Relaxed surfaces of Lu4Hf3O12 (P-1)

Miller indices refer to the conventional cell with roughly a = 6.2 Å, b = 6.3 Å, c = 12.5 Å, alpha = 99.3°, beta = 99.3°, gamma = 99.4°. A slab's termination, or an adsorbate's site, needn't be the most stable one. Unless it was free, the lattice is the bulk crystal's, which may come from another functional.

A (112) slab (24 Hf, 32 Lu and 96 O atoms), relaxed in r2SCAN:
152
Lattice="9.6132 0 0 -0.1335 16.6089 0 0 0 26.5763" pbc="T T F"
O 1.993 2.261 7.921
O 4.357 4.768 7.925
O 1.148 5.518 7.876
O 6.491 10.578 7.949
O 9.016 12.865 7.874
O 5.942 14.013 8.008
O 5.25 1.067 8.132
O 8.005 3.151 8.212
O 0.493 9.354 8.205
O 8.131 16.416 8.245
O 3.725 8.173 8.338
O 3.201 11.299 8.284
Lu 9.509 1.663 8.599
Lu 5.857 3.227 8.633
Hf 2.477 4.177 8.635
Hf 6.173 15.971 8.618
Lu 1.607 7.552 8.682
Lu 0.917 11.396 8.693
Hf 7.201 12.417 8.702
Hf 4.695 10.012 8.791
Hf 3.262 0.885 9.027
Lu 8.841 5.036 9.004
Lu 8.073 9.074 9.043
Lu 3.886 13.345 8.996
Lu -0.066 14.755 8.96
Hf 4.889 6.509 9.125
O 1.367 0.028 9.213
O 4.104 15.545 9.208
O 6.554 5.263 9.319
O 6.036 8.338 9.383
O 1.654 13.422 9.376
O 9.169 7.142 9.485
O 3.706 2.764 9.761
O 8.409 11.056 9.83
O 5.417 12.055 9.826
O 3.088 5.85 9.86
O 0.819 3.855 9.953
O 7.799 13.979 10.025
O 6.362 16.395 10.576
O 9.106 1.632 10.714
O 6.167 2.799 10.754
O 4.227 9.922 10.793
O 1.696 7.966 10.864
O 1.359 11.182 10.894
O 3.254 0.485 11.092
O 5.265 6.609 11.188
O 3.525 13.603 11.229
O 0.402 14.884 11.197
O 8.551 5.328 11.277
O 8.041 8.635 11.303
Hf 1.528 13.169 11.501
Lu 1.061 0.363 11.55
Lu 6.484 4.797 11.619
Hf 9.5 7.208 11.593
Lu 4.583 15.544 11.567
Hf 7.308 1.375 11.719
Lu 5.819 8.634 11.708
Lu 4.018 2.4 11.926
Hf 2.447 9.646 11.903
Hf 0.285 3.766 11.978
Lu 3.255 6.239 12.03
Lu 8.715 10.639 11.985
Lu 4.955 12.031 11.959
Hf 8.025 14.44 12.012
O 1.764 2.391 12.283
O 1.212 5.639 12.333
O 9.162 12.734 12.321
O 6.053 13.991 12.286
O 6.524 10.635 12.421
O 4.447 4.414 12.454
O 8.25 16.431 12.648
O 8.061 3.02 12.748
O 5.629 1.132 12.907
O 3.637 8.263 12.867
O 0.693 9.344 12.879
O 3.131 11.212 13.045
O 1.737 13.645 13.531
O 8.986 7.116 13.669
O 4.175 15.512 13.697
O 1.232 16.594 13.709
O 6.554 5.228 13.828
O 6.231 8.425 13.929
O 0.554 3.834 14.122
O 3.79 2.609 14.243
O 7.958 14.222 14.155
O 3.238 5.857 14.294
O 8.429 10.866 14.29
O 5.319 12.123 14.256
Lu 1.747 2.008 14.546
Hf 4.717 4.481 14.599
Hf 6.457 10.417 14.564
Lu -0.086 12.825 14.617
Lu 5.767 14.217 14.592
Lu 0.984 5.848 14.65
Hf 2.421 15.21 14.674
Hf 7.307 6.873 14.857
Lu 8.663 16.222 14.869
Hf 5.115 1.04 14.984
Lu 8.131 3.451 14.957
Lu 3.941 7.884 15.026
Lu 0.286 9.313 15.009
Hf 3.341 11.688 15.075
O 6.064 2.92 15.299
O 1.344 11.253 15.347
O 6.44 16.222 15.273
O 9.35 1.638 15.389
O 4.466 9.972 15.38
O 1.747 7.763 15.485
O 3.306 0.282 15.712
O 3.51 13.675 15.682
O 8.448 5.449 15.823
O 0.641 14.934 15.783
O 5.509 6.616 15.863
O 8.119 8.462 16
O 4.183 4.393 16.623
O 6.683 10.878 16.551
O 1.914 2.398 16.716
O 6.073 13.801 16.747
O 1.296 5.483 16.815
O 9.065 12.802 16.75
O 5.446 1.106 17.091
O 3.215 11.434 17.2
O 8.445 16.519 17.194
O 8.061 2.985 17.258
O 3.635 8.22 17.363
O 0.764 9.312 17.369
Hf 0.113 1.739 17.452
Hf 1.74 7.363 17.549
Lu 6.409 15.783 17.534
Lu 5.775 3.212 17.572
Lu 4.935 10.102 17.616
Lu 0.982 11.512 17.58
Hf 0.173 14.845 17.786
Lu 3.395 0.696 17.894
Hf 2.525 4.071 17.942
Lu 8.758 5.021 17.944
Hf 7.281 12.439 17.874
Lu 3.951 13.461 17.883
Lu 5.106 6.585 17.977
Hf 8.308 8.886 17.958
O 1.277 0.075 18.239
O 6.35 8.44 18.331
O 1.667 13.558 18.292
O 6.61 5.097 18.365
O 9.365 7.181 18.445
O 4.376 15.503 18.372
O 8.54 10.843 18.569
O 7.991 14.279 18.627
O 3.854 2.73 18.7
O 0.645 3.48 18.651
O 3.009 5.987 18.655
O 5.466 11.992 18.702

A (10-4) slab (24 Hf, 32 Lu and 96 O atoms), relaxed in r2SCAN:
152
Lattice="6.3423 0 0 0.2122 25.4322 0 0 0 26.0121" pbc="T T F"
O 1.103 3.857 7.566
O 4.229 16.285 7.622
O 1.039 18.227 7.721
O 1.111 7.289 7.772
O 4.149 2.211 7.907
O 4.229 5.191 7.883
O 4.589 20.169 7.879
O 4.039 9.049 8.002
O 1.332 14.736 7.971
O 1.293 10.657 8.055
O 0.883 21.694 8.113
O 4.545 23.36 8.052
Lu 3.341 18.254 8.274
Hf 0.101 5.561 8.403
O 5.751 0.101 8.498
Lu 6.216 8.987 8.463
Lu 6.273 16.35 8.536
Lu 3.149 21.747 8.467
Lu 3.511 0.149 8.59
Lu 6.212 2.234 8.587
Hf 2.919 3.654 8.577
Lu 3.243 7.028 8.581
Hf 6.474 19.761 8.631
Hf 6.445 23.585 8.64
Hf 3.187 10.765 8.735
Lu 0.486 12.8 8.671
Hf 3.196 14.925 8.764
O 2.727 12.748 8.993
O 2.128 24.012 9.013
O 1.898 1.773 9.146
O 5.177 14.336 9.137
O 5.22 11.197 9.27
O 5.405 7.031 9.422
O 5.285 18.144 9.438
O 1.94 5.431 9.475
O 2.321 19.775 9.486
O 2.617 16.705 9.613
O 5.914 4.089 9.736
O 0.263 9.195 10.566
O 2.909 10.474 10.646
O 3.446 21.879 10.553
O 6.204 23.55 10.62
O 3.363 3.411 10.719
O 6.456 20.235 10.711
O 3.529 0.181 10.752
O 3.1 7.608 10.773
O 0.375 12.812 10.814
O 0.245 16.088 10.889
O 5.93 1.67 11.04
O 3.022 14.517 10.965
Lu 2.438 23.705 11.192
Lu 1.891 1.831 11.334
Hf 5.615 10.978 11.307
Lu 5.233 14.448 11.359
Lu 5.219 7.488 11.533
Lu 5.646 18.239 11.546
Hf 2.212 20.242 11.46
Hf 5.286 3.641 11.567
Lu 2.368 5.516 11.605
Lu 2.367 12.475 11.556
Hf 2.174 16.37 11.561
Lu 5.321 21.759 11.741
Hf 5.51 25.205 11.709
Hf 1.945 8.943 11.768
O 1.556 18.28 11.967
O 0.984 3.849 12.117
O 4.539 5.469 12.073
O 4.112 19.852 12.14
O 0.904 7.166 12.205
O 4.186 16.645 12.242
O 4.464 12.384 12.281
O 1.471 22.032 12.341
O 1.275 25.198 12.3
O 4.73 9.484 12.452
O 0.99 10.815 12.468
O 4.267 23.664 12.502
O 2.287 1.768 13.51
O 5.565 14.617 13.544
O 1.824 15.948 13.56
O 5.279 0.234 13.712
O 5.084 3.4 13.671
O 2.091 13.048 13.731
O 2.368 8.788 13.77
O 5.65 18.267 13.807
O 2.442 5.58 13.872
O 2.016 19.963 13.939
O 5.571 21.583 13.895
O 4.999 7.152 14.045
Hf 4.609 16.489 14.244
Hf 1.044 0.227 14.303
Lu 1.233 3.673 14.271
Lu 4.187 19.916 14.407
Hf 1.268 21.791 14.445
Lu 0.908 7.194 14.466
Hf 4.38 9.063 14.451
Lu 4.188 12.957 14.456
Lu 1.335 17.945 14.479
Hf 4.343 5.19 14.552
Lu 1.321 10.984 14.653
Hf 0.94 14.454 14.705
Lu 4.664 23.601 14.678
Lu 4.116 1.728 14.82
O 3.533 10.915 15.047
O 0.625 23.763 14.972
O 6.309 9.344 15.123
O 6.179 12.62 15.199
O 3.454 17.824 15.239
O 0.098 5.198 15.301
O 3.191 22.022 15.293
O 3.026 25.251 15.26
O 0.351 1.882 15.392
O 3.646 14.958 15.366
O 6.292 16.237 15.446
O 3.108 3.554 15.459
O 0.641 21.343 16.276
O 3.937 8.728 16.399
O 4.234 5.657 16.526
O 4.615 20.001 16.537
O 1.269 7.288 16.574
O 1.149 18.401 16.59
O 1.334 14.236 16.742
O 1.377 11.097 16.875
O 4.657 23.659 16.866
O 4.427 1.42 16.999
O 3.828 12.684 17.019
Hf 3.358 10.508 17.248
Lu 6.069 12.632 17.341
Hf 3.368 14.667 17.277
Hf 0.11 1.847 17.373
Hf 0.081 5.672 17.381
Lu 3.311 18.404 17.431
Hf 3.635 21.778 17.435
Lu 0.342 23.198 17.425
Lu 3.043 25.283 17.422
Lu 3.405 3.686 17.546
Lu 0.281 9.082 17.476
Lu 0.339 16.445 17.549
O 0.804 25.331 17.514
Hf 6.454 19.871 17.609
Lu 3.213 7.179 17.738
O 5.672 3.738 17.899
O 2.009 2.072 17.96
O 5.222 10.696 18.041
O 5.262 14.775 17.957
O 2.515 16.383 18.01
O 1.965 5.263 18.133
O 2.326 20.242 18.129
O 2.405 23.221 18.105
O 5.444 18.143 18.24
O 5.515 7.206 18.291
O 2.325 9.148 18.39
O 5.452 21.575 18.446

A (01-1) slab (12 Hf, 16 Lu and 48 O atoms), relaxed in r2SCAN:
76
Lattice="6.264 0 0 3.0585 12.7652 0 0 0 26.12" pbc="T T F"
O 2.717 8.094 7.589
O 5.835 9.889 7.767
O 8.813 12.068 7.848
O 5.644 6.583 7.983
O 2.718 0.863 8.051
O 5.566 2.237 8.167
Lu 3.677 10.056 8.299
O 4.135 4.569 8.51
Hf 0.688 0.723 8.605
Lu 6.961 8.194 8.576
Lu 6.735 11.608 8.623
Hf 3.655 2.639 8.682
Lu 6.412 4.627 8.667
Hf 3.73 6.725 8.658
O 1.653 3.038 9.128
O 1.81 6.121 9.19
O 4.588 11.668 9.443
O 8.018 9.95 9.603
O 4.265 8.436 9.654
O 0.337 0.94 10.576
O 3.926 2.598 10.657
O 6.383 4.674 10.829
O 6.84 11.982 10.828
O 6.65 7.897 10.913
O 4.008 6.166 11.047
Lu 1.398 2.735 11.288
Lu 1.744 6.293 11.365
Hf 4.736 8.139 11.589
Hf 7.599 10.106 11.59
Lu 4.72 12.022 11.564
Hf 4.622 4.243 11.758
Lu 4.76 0.789 11.872
O 5.529 9.992 12.049
O 2.702 8.529 12.075
O 8.981 11.592 12.289
O 2.555 4.252 12.372
O 2.431 1.172 12.468
O 5.819 2.687 12.568
O 7.7 6.304 13.552
O 4.7 4.74 13.748
O 4.824 7.819 13.652
O 7.596 10.165 13.831
O 4.553 0.462 14.045
O 4.785 11.765 14.071
Lu 2.495 8.202 14.248
Hf 2.633 4.749 14.362
Hf 2.519 0.853 14.531
Hf 8.978 11.65 14.53
Lu 5.593 9.735 14.556
Lu 5.511 2.699 14.755
Lu 5.857 6.256 14.832
O 3.247 2.825 15.073
O 0.605 1.094 15.207
O 7.136 4.317 15.291
O 3.473 9.775 15.292
O 3.329 6.393 15.463
O 6.918 8.051 15.544
O 2.99 0.555 16.466
O 8.56 11.806 16.517
O 5.725 10.089 16.677
O 5.445 2.871 16.93
O 5.602 5.953 16.992
Hf 3.6 6.353 17.438
Lu 0.294 0.798 17.544
Hf 3.525 2.266 17.462
Lu 7.107 4.365 17.453
Hf 6.567 8.269 17.515
Lu 3.578 10.149 17.497
O 3.12 4.423 17.61
Lu 6.637 11.701 17.821
O 1.69 6.755 17.953
O 1.611 2.409 18.137
O 4.537 8.129 18.069
O 7.764 9.689 18.272
O 4.479 11.868 18.353
O 4.538 0.898 18.531

A (2-10) slab (24 Hf, 32 Lu and 96 O atoms), relaxed in r2SCAN:
152
Lattice="12.5713 0 0 3.0737 12.8371 0 0 0 26.2231" pbc="T T F"
O 8.867 10.162 7.67
O 2.627 10.256 7.747
O 12.093 0.928 7.812
O 5.655 11.87 7.793
O 5.74 1.085 7.935
O 12.239 11.671 7.892
O 5.843 8.389 8.03
O 8.991 2.81 8.132
O 11.85 4.285 8.087
O 12.117 8.62 8.052
O 2.839 2.735 8.189
O 5.598 3.969 8.205
Hf 3.655 12.043 8.442
Lu 9.922 11.962 8.352
Lu 10.015 0.679 8.646
Hf 6.971 2.512 8.621
Lu 0.674 2.641 8.57
Lu 6.963 10.172 8.63
Lu 3.624 0.721 8.71
Hf 10.003 4.566 8.749
Hf 13.356 10.132 8.679
Hf 3.77 4.441 8.842
Lu 12.801 6.608 8.774
Lu 3.824 8.644 8.826
Lu 10.074 8.703 8.769
Hf 6.589 6.743 8.983
O 7.986 5.238 9.102
O 4.521 6.383 9.114
O 10.615 6.502 9.076
O 14.386 8.131 9.25
O 1.753 5.001 9.323
O 8.056 8.134 9.423
O 7.87 0.74 9.452
O 1.467 0.686 9.577
O 14.367 11.892 9.58
O 4.368 10.546 9.746
O 7.926 11.891 9.689
O 10.543 10.532 9.765
O 6.741 2.863 10.588
O 12.893 2.952 10.665
O 10.194 4.284 10.681
O 10.145 1.304 10.796
O 3.917 4.266 10.764
O 12.958 9.846 10.83
O 3.804 1.162 10.905
O 12.877 6.577 10.912
O 6.59 6.739 10.986
O 3.98 8.24 11.131
O 6.69 9.698 11.09
O 10.162 8.301 11.203
Hf 1.394 4.699 11.38
Lu 7.805 4.679 11.361
Lu 14.341 8.22 11.475
Lu 8.032 1.179 11.574
Lu 10.896 6.248 11.644
Hf 8.097 8.257 11.552
Hf 11.056 10.182 11.633
Lu 1.696 1.207 11.666
Lu 4.592 6.19 11.703
Hf 4.773 10.105 11.675
Hf 7.649 12.128 11.68
Lu 13.961 12.075 11.674
Lu 4.927 2.688 11.887
Hf 11.143 2.71 11.886
O 5.608 11.973 12.109
O 8.995 10.526 12.186
O 11.801 12.015 12.155
O 6.007 0.718 12.293
O 12.226 0.928 12.301
O 2.739 10.409 12.278
O 2.487 6.137 12.389
O 8.815 6.306 12.358
O 8.802 3.079 12.488
O 12.2 4.547 12.549
O 2.28 3.196 12.554
O 5.976 4.549 12.655
O 7.675 8.385 13.568
O 14.022 8.387 13.674
O 11.371 9.738 13.669
O 4.849 9.855 13.735
O 11.164 6.797 13.834
O 10.912 2.525 13.945
O 4.835 6.628 13.866
O 13.996 12.006 13.922
O 7.644 12.216 13.93
O 4.656 2.408 14.037
O 1.85 0.919 14.068
O 8.043 0.961 14.114
Hf 2.508 10.224 14.337
Lu 8.724 10.246 14.336
Hf 6.002 0.806 14.543
Lu 12.261 0.859 14.549
Hf 8.878 2.829 14.548
Lu 9.058 6.744 14.52
Hf 2.595 2.752 14.59
Lu 2.754 6.686 14.58
Lu 11.954 11.727 14.557
Lu 5.619 11.755 14.649
Hf 5.553 4.677 14.671
Lu 11.881 4.714 14.748
Hf 12.256 8.235 14.843
Lu 5.846 8.255 14.862
O 3.488 4.633 15.02
O 6.961 3.236 15.133
O 9.671 4.694 15.092
O 7.061 6.195 15.237
O 13.345 6.357 15.311
O 9.847 11.772 15.318
O 13.263 3.088 15.393
O 3.505 11.63 15.427
O 3.456 8.65 15.542
O 9.733 8.668 15.459
O 13.329 9.981 15.558
O 6.91 10.071 15.635
O 5.724 1.043 16.535
O 3.107 2.402 16.458
O 9.282 2.388 16.477
O 11.855 1.042 16.643
O 12.184 12.248 16.647
O 5.595 4.8 16.8
O 5.781 12.194 16.771
O 11.897 7.933 16.9
O 11.836 4.803 16.973
O 3.036 6.432 17.147
O 9.13 6.551 17.109
O 5.665 7.696 17.121
Hf 7.061 6.191 17.24
Lu 9.826 4.29 17.398
Lu 13.421 6.326 17.449
Hf 9.88 8.493 17.381
Hf 12.866 2.802 17.544
Lu 3.576 4.231 17.454
Hf 3.647 8.368 17.474
Lu 10.026 12.213 17.513
Lu 6.688 2.762 17.594
Hf 6.68 10.422 17.603
Lu 3.635 12.255 17.577
Lu 12.976 10.293 17.653
Hf 9.995 0.891 17.781
Lu 3.728 0.972 17.871
O 8.053 8.965 18.018
O 10.812 10.199 18.034
O 14.372 8.649 18.137
O 4.659 10.124 18.091
O 1.533 4.314 18.171
O 7.807 4.545 18.193
O 1.412 1.263 18.331
O 7.911 11.849 18.288
O 7.996 1.064 18.43
O 14.129 12.006 18.411
O 11.023 2.678 18.476
O 4.783 2.772 18.553

A (01-1) slab (12 Hf, 16 Lu and 48 O atoms), relaxed in r2SCAN:
76
Lattice="6.264 0 0 3.0585 12.7652 0 0 0 26.2903" pbc="T T F"
O 1.571 2.726 7.72
O 4.842 4.607 7.775
O 4.761 0.887 8.012
O 7.577 6.579 7.96
O 4.987 8.108 8.238
O 7.671 9.942 8.173
Lu 2.552 4.573 8.351
Lu 2.726 8.142 8.536
Lu 5.883 2.722 8.66
Hf 5.727 6.119 8.731
Lu 2.725 1.237 8.804
Hf 5.751 9.921 8.865
Hf 8.463 11.957 8.918
O 3.797 10.525 9.082
O 6.413 11.855 9.321
O 0.717 0.674 9.427
O 3.565 6.192 9.501
O 3.473 3.073 9.642
O 6.879 4.521 9.581
O 2.441 8.278 10.613
O 5.762 6.626 10.803
O 5.846 9.669 10.795
O 8.592 12.027 10.947
O 5.618 2.322 11.123
O 2.831 0.899 11.23
Lu 3.511 10.039 11.423
Hf 0.757 0.841 11.547
Hf 3.679 6.608 11.463
Hf 3.679 2.79 11.646
Lu 6.538 4.627 11.701
Lu 6.611 11.592 11.725
Lu 6.889 8.088 11.937
O 4.312 4.706 11.967
O 1.663 2.987 12.191
O 1.841 6.202 12.3
O 4.527 11.668 12.384
O 4.334 8.28 12.551
O 7.947 9.934 12.701
O 0.342 0.944 13.589
O 3.955 2.598 13.739
O 6.82 11.976 13.906
O 6.448 4.677 13.991
O 6.625 7.892 14.099
O 3.976 6.173 14.323
Lu 1.4 2.791 14.353
Lu 1.751 6.251 14.59
Hf 4.61 8.089 14.644
Lu 4.736 12.052 14.566
Hf 7.532 10.037 14.744
Hf 4.609 4.271 14.827
Lu 4.778 0.839 14.867
O 5.458 9.98 15.06
O 2.671 8.556 15.167
O 9.019 11.617 15.343
O 2.442 1.209 15.496
O 2.527 4.252 15.488
O 5.847 2.6 15.678
O 4.816 7.806 16.648
O 7.674 6.357 16.71
O 4.723 4.687 16.79
O 7.572 10.204 16.863
O 4.934 11.789 16.969
O 4.491 0.354 17.208
Hf 2.538 0.958 17.425
Hf 2.884 11.686 17.372
Lu 5.564 9.641 17.486
Hf 2.561 4.759 17.559
Lu 2.405 8.156 17.631
Lu 5.563 2.736 17.755
Lu 5.737 6.305 17.939
O 0.618 0.937 18.117
O 3.302 2.77 18.053
O 6.976 4.3 18.33
O 3.528 9.991 18.278
O 3.446 6.271 18.515
O 6.718 8.152 18.57

A (113) slab (30 Hf, 40 Lu and 120 O atoms), relaxed in r2SCAN:
190
Lattice="9.6132 0 0 4.6218 19.6122 0 0 0 29.4522" pbc="T T F"
O 2.001 1.393 7.803
O 4.895 0.165 7.858
O 7.99 1.954 8.263
O 4.371 3.651 8.272
O 1.111 4.427 8.352
Lu 9.702 0.745 8.661
Lu 5.864 1.894 8.674
Hf 7.816 19.558 8.73
Hf 2.5 3.067 8.871
O 5.961 18.632 8.907
O 3.732 6.855 9.2
O 10.059 8.04 9.21
O 6.496 9.222 9.162
Lu 8.762 3.729 9.382
O 9.01 11.492 9.432
Lu 1.599 6.248 9.459
O 3.188 9.881 9.622
O 6.548 3.803 9.748
O 5.907 12.561 9.709
Hf 4.912 5.089 9.761
O 3.539 1.498 9.941
Hf 4.697 8.555 9.94
Lu 8.058 7.613 10.042
Lu 10.524 9.941 10.031
O 0.741 2.338 10.053
O 9.142 5.675 10.191
Hf 7.192 10.92 10.172
O 6.037 6.82 10.289
O 8.135 14.941 10.324
O 3.074 4.412 10.379
O 11.49 17.361 10.417
O 5.125 16.069 10.483
O 8.107 18.355 10.487
O 9.109 0.074 10.636
Lu 3.88 11.764 10.632
O 6.157 1.031 10.692
Hf 6.216 14.335 10.692
Lu 9.55 13.191 10.776
Lu 9.427 16.668 10.934
O 11.267 11.829 10.999
Lu 5.701 18.145 11.018
O 8.398 9.44 11.123
O 4.121 13.865 11.229
O 5.425 10.374 11.255
O 10.861 14.977 11.308
Hf 12.766 15.808 11.319
Hf 11.927 19.088 11.473
O 8.55 3.538 11.647
O 1.644 6.263 11.661
O 7.746 12.338 11.682
Lu 3.994 0.482 11.848
O 5.284 4.783 11.807
Lu 6.498 2.873 11.917
O 4.226 8.141 11.91
Hf 9.855 1.809 12.085
O 1.762 0.409 12.171
O 8.031 6.802 12.223
O 10.974 9.381 12.18
Hf 9.491 5.342 12.269
O 13.188 17.588 12.308
Lu 3.277 4.26 12.566
Lu 5.818 6.714 12.617
O 10.252 18.752 12.634
O 4.467 2.388 12.699
O 1.216 3.665 12.732
O 6.397 14.489 12.699
O 8.009 1.065 12.774
Hf 2.439 7.698 12.948
O 3.516 11.667 12.874
O 9.991 12.995 12.996
O 8.956 16.375 12.991
Hf 11.122 11.254 13.061
Lu 8.704 8.679 13.182
O 6.06 17.473 13.227
O 12.722 15.155 13.29
Lu 4.955 10.013 13.366
Lu 4.576 13.536 13.5
O 6.524 8.569 13.631
O 3.604 6.153 13.68
Hf 8.001 12.454 13.74
Lu 10.507 14.993 13.711
O 9.135 10.716 13.786
O 10.297 7.28 13.872
O 6.05 11.897 13.961
Hf 7.172 15.975 14.004
O 3.763 0.36 14.198
O 0.555 1.604 14.221
O 6.536 3.039 14.186
O 8.982 4.923 14.295
O 3.149 9.046 14.332
Lu 13.502 16.936 14.406
Lu 6.334 19.327 14.411
Hf 9.75 18.337 14.641
O 8.305 14.309 14.683
O 11.222 16.916 14.7
Hf 4.732 2.132 14.811
O 3.26 3.554 14.753
O 6.177 6.161 14.769
Lu 8.148 1.143 15.041
Lu 0.98 3.534 15.046
O 11.333 11.424 15.12
O 5.5 15.547 15.157
O 13.927 18.865 15.231
O 6.097 0.497 15.254
O 7.945 17.431 15.266
Hf 7.31 4.494 15.448
O 8.431 8.573 15.491
O 4.184 13.189 15.58
Lu 3.975 5.476 15.741
Hf 6.48 8.015 15.712
O 5.347 9.754 15.666
O 7.958 11.9 15.821
O 10.878 14.317 15.772
Lu 9.906 6.934 15.952
Lu 9.527 10.456 16.086
O 8.421 2.997 16.225
O 1.76 5.314 16.162
Lu 5.777 11.79 16.27
Hf 3.359 9.215 16.391
O 5.526 4.094 16.462
O 4.491 7.474 16.457
Hf 12.042 12.772 16.504
O 10.965 8.803 16.579
O 13.266 16.804 16.721
O 6.473 19.404 16.678
O 4.23 1.717 16.818
O 8.084 5.98 16.753
Lu 8.663 13.756 16.835
O 10.015 18.082 16.753
Lu 11.205 16.209 16.886
O 1.293 2.881 17.144
O 6.451 13.668 17.23
Hf 4.99 15.128 17.183
O 8.098 0.448 17.282
O 3.508 11.088 17.273
Hf 4.627 18.661 17.367
O 10.256 12.329 17.543
Lu 7.983 17.596 17.535
Lu 5.866 0.375 17.604
O 9.198 15.686 17.645
O 6.735 8.132 17.77
O 12.838 14.206 17.791
O 5.932 16.931 17.805
Hf 2.555 1.381 17.979
Hf 1.715 4.661 18.134
O 3.62 5.493 18.144
O 10.361 6.604 18.223
O 9.057 10.096 18.198
O 6.084 11.03 18.329
Lu 8.781 2.325 18.434
Lu 5.055 3.802 18.519
O 3.214 8.64 18.453
Lu 4.931 7.278 18.677
O 0.751 0.783 18.817
Hf 8.266 6.134 18.76
Lu 10.602 8.705 18.82
O 8.325 19.438 18.76
O 6.375 2.115 18.965
O 2.992 3.109 19.036
O 9.357 4.401 18.969
O 6.347 5.528 19.128
O 11.407 16.058 19.073
O 8.445 13.65 19.163
Hf 7.29 9.55 19.28
O 5.34 14.795 19.262
Lu 3.957 10.528 19.421
Lu 6.424 12.857 19.41
O 13.741 18.131 19.399
Hf 9.784 11.914 19.512
O 10.943 18.971 19.511
O 8.575 7.908 19.743
Hf 9.57 15.381 19.692
O 7.934 16.667 19.704
O 11.294 10.589 19.83
O 5.471 8.978 20.021
Lu 12.883 14.222 19.993
Lu 5.72 16.74 20.07
O 4.422 12.429 20.243
O 7.985 11.248 20.29
O 10.75 13.614 20.252
O 8.521 1.838 20.545
Hf 11.982 17.402 20.582
Hf 6.666 0.912 20.722
Lu 0.158 0.112 20.791
Lu 8.617 18.575 20.778
O 13.37 16.043 21.1
O 10.111 16.818 21.18
O 6.492 18.515 21.189
O 4.964 0.692 21.594
O 12.481 19.077 21.65

A (-211) slab (24 Hf, 32 Lu and 96 O atoms), relaxed in r2SCAN:
152
Lattice="13.1615 0 0 -4.682 12.3417 0 0 0 27.5366" pbc="T T F"
O 2.079 2.615 7.724
O -0.521 12.255 7.654
O 3.048 10.726 7.976
O 0.522 5.949 8.207
Hf 1.347 11.515 8.312
O -4.014 11.923 8.337
O 6.35 1.198 8.494
Lu 4.151 1.878 8.51
O 11.891 2.537 8.541
O 0.017 9.79 8.585
Lu 2.191 4.549 8.658
Hf 0.614 1.653 8.83
Hf 0.198 7.83 8.911
Lu -1.946 11.308 8.916
O 4.272 3.991 9.02
Lu -1.157 4.629 9.132
O 9.925 5.331 9.051
O 6.098 11.52 9.108
O 7.687 8.856 9.187
O 8.692 2.524 9.665
Lu 9.484 7.658 9.653
O 4.212 8.298 9.721
Hf 7.925 10.836 9.668
O 2.453 1.008 9.771
Lu 10.544 1.228 9.781
O -1.407 7.248 9.806
O -3.122 9.79 9.8
Lu 4.199 10.516 9.814
O 0.775 3.521 9.855
Hf 8.473 4.481 10.165
O 1.747 11.599 10.263
O 12.685 0.662 10.361
Hf 7.073 1.387 10.41
Lu 6.196 7.861 10.413
O 7.916 6.423 10.533
O 4.941 1.781 10.642
O 2.669 5.35 10.64
O 1.106 8.011 10.559
O 8.825 0.197 10.874
O 6.661 3.688 10.967
Hf 4.526 4.188 11.018
O -1.047 11.301 11.07
O 5.844 9.831 11.186
O -1.156 4.869 11.255
Lu 3.104 7.389 11.266
O 5.08 6.186 11.36
Lu 0.821 10.071 11.485
Hf 3.348 1 11.648
O 10.055 7.879 11.734
O 8.307 10.627 11.778
O 10.769 1.948 11.892
O 2.994 3.02 11.878
Lu 1.176 4.287 11.892
O 9.205 4.499 11.967
Hf -1.126 6.935 11.955
O 2.891 9.49 12.035
Lu -2.699 10.093 11.959
Lu 12.698 0.729 12.49
O 7.051 1.347 12.552
O -0.745 8.85 12.584
O 1.7 0.164 12.658
O 6.859 7.773 12.725
Hf 11.02 3.749 12.831
O 0.622 6.284 12.781
Lu 8.774 6.572 12.843
O -0.188 2.942 12.886
Lu 9.232 0.736 12.984
Hf 6.657 9.886 12.985
Lu 7.117 3.428 13.22
O 5.046 4.363 13.18
O -2.197 5.939 13.377
O 3.45 6.864 13.444
O 6.385 11.888 13.403
Hf 5.446 6.383 13.506
O 1.082 10.766 13.52
O 3.987 1.062 13.61
O 9.122 2.782 13.927
O 7.344 5.42 14.017
Hf 2.981 9.802 14.031
O 2.042 4.298 14.134
O 4.977 9.321 14.093
O -2.538 10.247 14.16
Lu 5.992 0.416 14.316
O 3.381 11.823 14.357
Lu 3.877 3.108 14.552
Hf 1.77 6.3 14.552
Hf 2.089 0.095 14.705
O 0.135 0.902 14.651
Lu -0.347 9.614 14.693
O 1.568 8.412 14.812
O 7.805 9.901 14.756
O 11.409 3.68 14.879
O 6.058 2.498 14.985
Lu 0.411 3.115 15.046
O 9.172 7.335 14.953
O 5.535 6.696 15.502
O 2.34 1.896 15.644
Lu -2.035 6.093 15.577
Hf 9.552 9.251 15.582
O -0.778 11.687 15.569
Lu 7.251 11.899 15.645
O 10.115 0.824 15.659
O 0.12 5.559 15.758
O -1.628 8.306 15.803
Hf 9.761 2.844 15.889
Lu 7.606 6.115 16.052
O 3.347 9.999 16.177
Lu 5.323 8.797 16.27
O -3.579 11.316 16.282
O 2.583 6.355 16.351
O 9.474 4.885 16.466
Hf 3.901 11.998 16.518
O 6.448 0.156 16.57
O 4.284 3.647 16.663
O 8.168 2.063 16.895
O 5.758 10.836 16.897
O 7.321 8.175 16.978
O 0.51 9.762 17.004
Hf 6.036 2.457 17.127
Lu 2.231 8.324 17.124
O 0.424 3.182 17.175
O 6.68 4.586 17.274
Hf -0.046 11.704 17.372
O 12.334 0.323 17.682
Lu 4.228 5.67 17.722
O -1.613 6.395 17.737
O -3.328 8.937 17.731
Lu 2.565 2.616 17.756
O 10.656 2.836 17.766
O 4.215 7.887 17.816
O 4.417 1.321 17.872
Hf 0.502 5.35 17.869
Lu -1.057 8.528 17.884
O 0.74 7.33 18.349
O 2.329 4.666 18.428
Lu -3.578 11.557 18.404
O -1.498 10.855 18.486
O 4.154 12.195 18.517
Lu 10.373 4.878 18.62
Hf 8.229 8.356 18.625
Hf -0.666 2.191 18.707
Lu 6.236 11.637 18.879
O 1.218 1.307 18.996
Lu 8.958 1.966 19.027
O 6.759 2.646 19.043
O 8.41 6.396 18.951
O -0.721 4.262 19.2
Hf 7.08 4.67 19.225
O 7.905 10.237 19.329
O 5.379 5.46 19.56
O 11.03 1.229 19.812
O 8.948 3.93 19.883
